Relaxed surfaces of InSb (Cmcm)

Miller indices refer to the conventional cell with roughly a = 6.1 Å, b = 6.4 Å, c = 18.0 Å. A slab's termination, or an adsorbate's site, needn't be the most stable one. Unless it was free, the lattice is the bulk crystal's, which may come from another functional.

A (001) slab (6 In and 6 Sb atoms), relaxed in RPBE with the first 8 atoms held:
12
Lattice="4.4028 0 0 -0.069 4.4023 0 0 0 30.4976" pbc="T T F"
Sb 4.219 0.181 10.372
In 1.985 2.381 10.73
Sb 2.475 1.898 13.743
In 0.247 4.091 13.743
In 1.985 2.381 16.755
Sb 4.219 0.181 17.113
Sb 0.114 4.222 19.957
In 2.349 2.022 20.315
Sb 0.168 4.169 7.527
In 2.441 1.931 7.661
In 4.351 0.051 23.266
Sb 2.133 2.235 23.337

A (001) slab (6 In and 6 Sb atoms), relaxed in RPBE with the first 8 atoms held:
12
Lattice="4.4028 0 0 -0.069 4.4023 0 0 0 30.4976" pbc="T T F"
Sb 0.168 4.169 6.277
In 2.441 1.931 6.411
Sb 4.219 0.181 9.122
In 1.985 2.381 9.48
Sb 2.475 1.898 12.493
In 0.247 4.091 12.493
In 1.985 2.381 15.505
Sb 4.219 0.181 15.863
Sb 0.018 4.316 18.707
In 2.243 2.126 19.26
In 4.308 0.093 22.085
Sb 2.083 2.283 22.24

A (001) slab (6 In and 6 Sb atoms), relaxed in RPBE with the first 9 atoms held:
12
Lattice="4.4028 0 0 -0.069 4.4023 0 0 0 30.4976" pbc="T T F"
Sb 2.133 2.235 5.91
In 4.351 0.051 5.982
In 2.349 2.022 8.932
Sb 0.114 4.222 9.29
Sb 4.219 0.181 12.135
In 1.985 2.381 12.493
Sb 2.475 1.898 15.505
In 0.247 4.091 15.505
In 1.985 2.381 18.517
Sb 4.251 0.15 18.997
In 2.484 1.889 21.621
Sb 0.219 4.119 21.821

A (001) slab with CO added as an adsorbate (1 C, 12 In, 1 O and 12 Sb atoms), relaxed in RPBE with the first 18 atoms held:
26
Lattice="4.3339 4.4023 0 -4.4718 4.4023 0 0 0 30.4976" pbc="T T F"
Sb -2.27 2.235 5.91
Sb 2.133 2.235 5.91
In -0.052 0.051 5.982
In -0.121 4.453 5.982
In -2.054 2.022 8.932
In -2.123 6.424 8.932
Sb -4.288 4.222 9.29
Sb 0.114 4.222 9.29
Sb -0.183 0.181 12.135
Sb -0.252 4.583 12.135
In -2.418 2.381 12.493
In 1.985 2.381 12.493
Sb -1.928 1.898 15.505
In -4.156 4.091 15.505
In 0.247 4.091 15.505
Sb -1.997 6.3 15.505
In -2.418 2.381 18.517
In 1.985 2.381 18.517
Sb -0.223 4.557 18.983
Sb 4.172 4.554 18.984
In -2.106 6.397 21.66
In 2.276 6.411 21.657
Sb 0.091 4.223 21.821
Sb 0.02 8.647 21.822
C 2.233 2.837 25.911
O 2.247 3.77 26.566

A (001) slab with CO added as an adsorbate (1 C, 12 In, 1 O and 12 Sb atoms), relaxed in RPBE with the first 16 atoms held:
26
Lattice="4.3339 4.4023 0 -4.4718 4.4023 0 0 0 30.4976" pbc="T T F"
Sb -4.235 4.169 6.277
Sb 0.168 4.169 6.277
In -1.962 1.931 6.411
In -2.031 6.334 6.411
Sb -0.183 0.181 9.122
Sb -0.252 4.583 9.122
In -2.418 2.381 9.48
In 1.985 2.381 9.48
Sb -1.928 1.898 12.493
In -4.156 4.091 12.493
In 0.247 4.091 12.493
Sb -1.997 6.3 12.493
In -2.418 2.381 15.505
In 1.985 2.381 15.505
Sb -0.183 0.181 15.863
Sb -0.252 4.583 15.863
Sb -4.324 4.258 18.697
Sb 0.08 4.26 18.697
In -2.106 2.077 19.235
In -2.178 6.48 19.23
In -0.086 0.085 22.079
In -0.163 4.494 22.058
Sb -2.308 2.273 22.229
Sb 2.089 2.277 22.222
C -0.08 1.242 26.476
O -0.097 2.155 27.157

A (001) slab with CO2H added as an adsorbate (1 C, 1 H, 12 In, 2 O and 12 Sb atoms), relaxed in RPBE with the first 18 atoms held:
28
Lattice="4.3339 4.4023 0 -4.4718 4.4023 0 0 0 30.4976" pbc="T T F"
Sb -2.27 2.235 5.91
Sb 2.133 2.235 5.91
In -0.052 0.051 5.982
In -0.121 4.453 5.982
In -2.054 2.022 8.932
In -2.123 6.424 8.932
Sb -4.288 4.222 9.29
Sb 0.114 4.222 9.29
Sb -0.183 0.181 12.135
Sb -0.252 4.583 12.135
In -2.418 2.381 12.493
In 1.985 2.381 12.493
Sb -1.928 1.898 15.505
In -4.156 4.091 15.505
In 0.247 4.091 15.505
Sb -1.997 6.3 15.505
In -2.418 2.381 18.517
In 1.985 2.381 18.517
Sb -0.233 4.567 18.914
Sb 4.161 4.566 18.94
In -2.178 6.422 21.723
Sb 0.019 4.254 21.752
Sb -0.06 8.678 21.783
In 2.165 6.445 22.367
C 2.095 6.53 24.686
O -1.302 3.02 25.159
O 1.352 5.909 25.42
H -1.376 3.039 26.14

A (001) slab with CO2H added as an adsorbate (1 C, 1 H, 12 In, 2 O and 12 Sb atoms), relaxed in RPBE with the first 18 atoms held:
28
Lattice="4.3339 4.4023 0 -4.4718 4.4023 0 0 0 30.4976" pbc="T T F"
Sb -2.27 2.235 5.91
Sb 2.133 2.235 5.91
In -0.052 0.051 5.982
In -0.121 4.453 5.982
In -2.054 2.022 8.932
In -2.123 6.424 8.932
Sb -4.288 4.222 9.29
Sb 0.114 4.222 9.29
Sb -0.183 0.181 12.135
Sb -0.252 4.583 12.135
In -2.418 2.381 12.493
In 1.985 2.381 12.493
Sb -1.928 1.898 15.505
In -4.156 4.091 15.505
In 0.247 4.091 15.505
Sb -1.997 6.3 15.505
In -2.418 2.381 18.517
In 1.985 2.381 18.517
Sb -0.21 4.541 18.747
Sb -0.107 0.105 19.083
In -1.111 5.431 21.581
Sb -3.682 3.627 21.71
In 2.896 5.815 21.83
Sb 1.027 3.327 22.313
C 1.537 2.844 24.501
O -2.085 6.419 24.756
H 0.236 4.118 25.124
O 0.881 3.491 25.505

A (001) slab (12 In and 12 Sb atoms), relaxed in RPBE with the first 18 atoms held:
24
Lattice="4.3339 4.4023 0 -4.4718 4.4023 0 0 0 30.4976" pbc="T T F"
Sb -2.27 2.235 5.91
Sb 2.133 2.235 5.91
In -0.052 0.051 5.982
In -0.121 4.453 5.982
In -2.054 2.022 8.932
In -2.123 6.424 8.932
Sb -4.288 4.222 9.29
Sb 0.114 4.222 9.29
Sb -0.183 0.181 12.135
Sb -0.252 4.583 12.135
In -2.418 2.381 12.493
In 1.985 2.381 12.493
Sb -1.928 1.898 15.505
In -4.156 4.091 15.505
In 0.247 4.091 15.505
Sb -1.997 6.3 15.505
In -2.418 2.381 18.517
In 1.985 2.381 18.517
Sb -0.171 0.169 18.981
Sb -0.225 4.556 18.98
In -2.121 2.088 21.667
In -2.133 6.441 21.662
Sb -4.372 4.311 21.83
Sb 0.071 4.267 21.826
